Relaxed point defects in ZnSc2Se4 (Fd-3m)

Each is one defect in a periodic cell, named by the atoms that it adds and removes. Nearby atoms may have rearranged, and its site needn't be the most stable one. Unless it was free, the lattice is the bulk crystal's, which may come from another functional.

One interstitial H atom (HSc16Se32Zn8, charge +1), loosely relaxed in r2SCAN+rVV10:
57
Lattice="0 0 10.9555 0 -10.9555 0 10.9555 0 0" pbc="T T T"
Se 8.164 -10.894 0.032
Se 2.68 -5.421 0.046
Se 0.036 -2.77 0.025
Se 5.468 -8.25 0.099
Zn 1.27 -9.672 1.228
Zn 6.841 -4.109 1.352
Se 5.515 -10.885 2.694
Se 8.188 -8.25 2.687
Se 2.668 -8.158 2.687
Se 0.048 -5.416 2.677
Sc 2.738 -5.361 2.721
Se 2.682 -2.725 2.674
Sc 10.933 -2.728 2.714
Sc 8.209 -0.006 2.722
Sc 5.556 -8.214 2.786
Se 5.416 -5.53 2.773
Se 8.247 -2.689 2.771
Se 10.9 -0.036 2.773
H 1.607 -8.239 3.759
Zn 9.582 -6.801 4.103
Zn 4.115 -1.349 4.115
Se 5.461 -8.153 5.445
Se 2.785 -5.534 5.409
Se 10.916 -2.687 5.409
Se 8.276 -0.032 5.413
Se 2.705 -10.863 5.505
Se 0.11 -8.245 5.458
Sc 5.482 -5.445 5.463
Se 8.169 -5.416 5.514
Se 5.522 -2.768 5.516
Sc 8.218 -2.726 5.467
Sc 0.005 -0.014 5.471
Sc 2.837 -8.195 5.675
Zn 6.86 -9.621 6.85
Zn 1.365 -4.113 6.82
Se 0.038 -10.897 8.153
Se 8.25 -8.163 8.235
Sc 10.936 -8.207 8.204
Sc 8.215 -5.462 8.204
Se 10.911 -5.522 8.242
Se 5.523 -5.42 8.155
Se 8.172 -2.774 8.156
Se 2.783 -2.702 8.234
Sc 5.483 -2.728 8.213
Sc 2.73 -0.03 8.201
Se 2.689 -8.264 8.258
Se 5.423 -0.037 8.261
Zn 4.135 -6.792 9.606
Zn 9.572 -1.356 9.573
Sc 8.181 -8.204 10.932
Se 10.868 -8.152 10.877
Se 8.249 -5.519 10.896
Sc 10.937 -5.452 10.935
Sc 2.729 -2.735 10.924
Se 5.422 -2.688 10.906
Se 2.787 -0.054 10.879
Sc 5.479 -0.001 10.951

One interstitial H atom (HSc32Se64Zn16, charge -1), relaxed in r2SCAN+rVV10:
113
Lattice="10.9555 -10.9555 0 10.9555 0 10.9555 0 -10.9555 10.9555" pbc="T T T"
Sc 8.207 -8.206 0.009
Sc 2.746 -2.744 0.009
Se 8.168 -8.254 2.703
Sc 5.473 -8.213 2.744
Sc 2.739 -5.479 2.744
Se 2.698 -2.785 2.703
Sc 10.959 -13.699 2.752
Se 10.891 -11.015 2.788
Sc 8.208 -10.947 2.752
Se 5.43 -5.52 2.785
Zn 9.617 -6.842 4.106
Zn 4.107 -1.332 4.106
Se 10.9 -13.64 5.44
Se 8.267 -11.006 5.439
Se 5.434 -8.173 5.438
Se 2.778 -5.517 5.437
Sc 10.975 -10.931 5.475
Se 13.664 -10.857 5.511
Sc 2.74 -8.211 5.477
Se 11.05 -8.242 5.508
Sc 5.471 -5.48 5.477
Se 8.167 -5.438 5.519
Se 5.513 -2.783 5.518
Sc 8.208 -2.744 5.471
Zn 12.314 -15.054 6.858
Zn 6.853 -9.593 6.858
Se 13.664 -8.244 8.119
Sc 10.959 -19.16 8.213
Se 8.166 -13.742 8.17
Sc 16.42 -13.699 8.213
Sc 2.747 -10.948 8.213
Se 11.003 -10.905 8.17
Sc 13.697 -10.932 8.199
Se 2.698 -8.254 8.172
Sc 10.975 -8.209 8.198
Sc 8.208 -5.487 8.213
Se 5.515 -5.438 8.172
Se 8.166 -2.787 8.172
Se 10.899 -16.471 8.269
Se 13.731 -13.639 8.269
Se 5.435 -11.006 8.269
Se 16.385 -11.015 8.282
Se 8.267 -8.175 8.269
Se 10.891 -5.521 8.281
Zn 9.582 -12.322 9.585
Zn 4.105 -6.844 9.62
Zn 15.061 -6.843 9.551
Zn 9.583 -1.367 9.586
Se 10.891 -19.125 10.898
Se 8.263 -16.471 10.905
Se 5.436 -13.644 10.906
Se 16.385 -13.631 10.898
Se 2.782 -11.016 10.896
Se 13.731 -11.003 10.905
Se 10.903 -8.176 10.905
Se 8.276 -5.522 10.896
Sc 10.97 -16.436 10.976
Se 10.999 -13.739 11.005
Sc 13.696 -13.71 10.977
Sc 5.471 -10.936 10.976
Se 8.166 -10.907 11.007
Sc 16.421 -10.947 10.965
Se 19.122 -10.907 11.007
Se 16.468 -8.253 11.003
Sc 8.196 -8.211 10.977
Sc 10.96 -5.486 10.964
Se 13.653 -5.438 11.005
Se 11 -2.785 11.006
Se 13.658 -16.399 11.053
Se 5.507 -8.248 11.051
Zn 12.259 -20.605 12.263
Zn 6.849 -15.058 12.324
Zn 17.865 -14.998 12.263
Zn 12.317 -9.59 12.323
Se 13.646 -19.214 13.643
Se 16.474 -16.384 13.644
Se 11.052 -16.399 13.665
Se 13.658 -13.791 13.665
Sc 10.97 -13.71 13.701
Se 8.264 -13.643 13.735
Se 19.23 -13.631 13.743
Se 10.902 -11.004 13.735
Se 5.51 -10.857 13.665
Sc 8.197 -10.937 13.702
Se 16.47 -10.908 13.658
Se 8.117 -8.25 13.666
Se 13.736 -8.171 13.739
Se 11.001 -5.438 13.658
Sc 16.321 -19.06 13.805
Sc 13.801 -16.541 13.804
H 15.062 -17.805 15.082
Zn 15.059 -12.357 15.062
Zn 9.549 -6.845 15.062
Sc 13.803 -19.06 16.323
Sc 16.32 -16.542 16.323
Sc 19.147 -13.715 16.431
Se 10.891 -13.631 16.392
Se 8.277 -11.017 16.391
Sc 10.959 -10.948 16.426
Se 16.481 -19.219 16.48
Se 13.644 -16.38 16.476
Se 19.072 -16.404 16.467
Se 16.458 -13.79 16.465
Se 13.653 -10.908 16.475
Se 10.999 -8.253 16.474
Zn 17.865 -20.605 17.87
Zn 12.259 -14.999 17.869
Se 16.461 -16.403 19.073
Se 11.003 -10.906 19.127
Se 19.231 -19.125 19.237
Sc 19.148 -16.437 19.155
Sc 16.425 -13.714 19.154
Se 13.737 -13.63 19.237
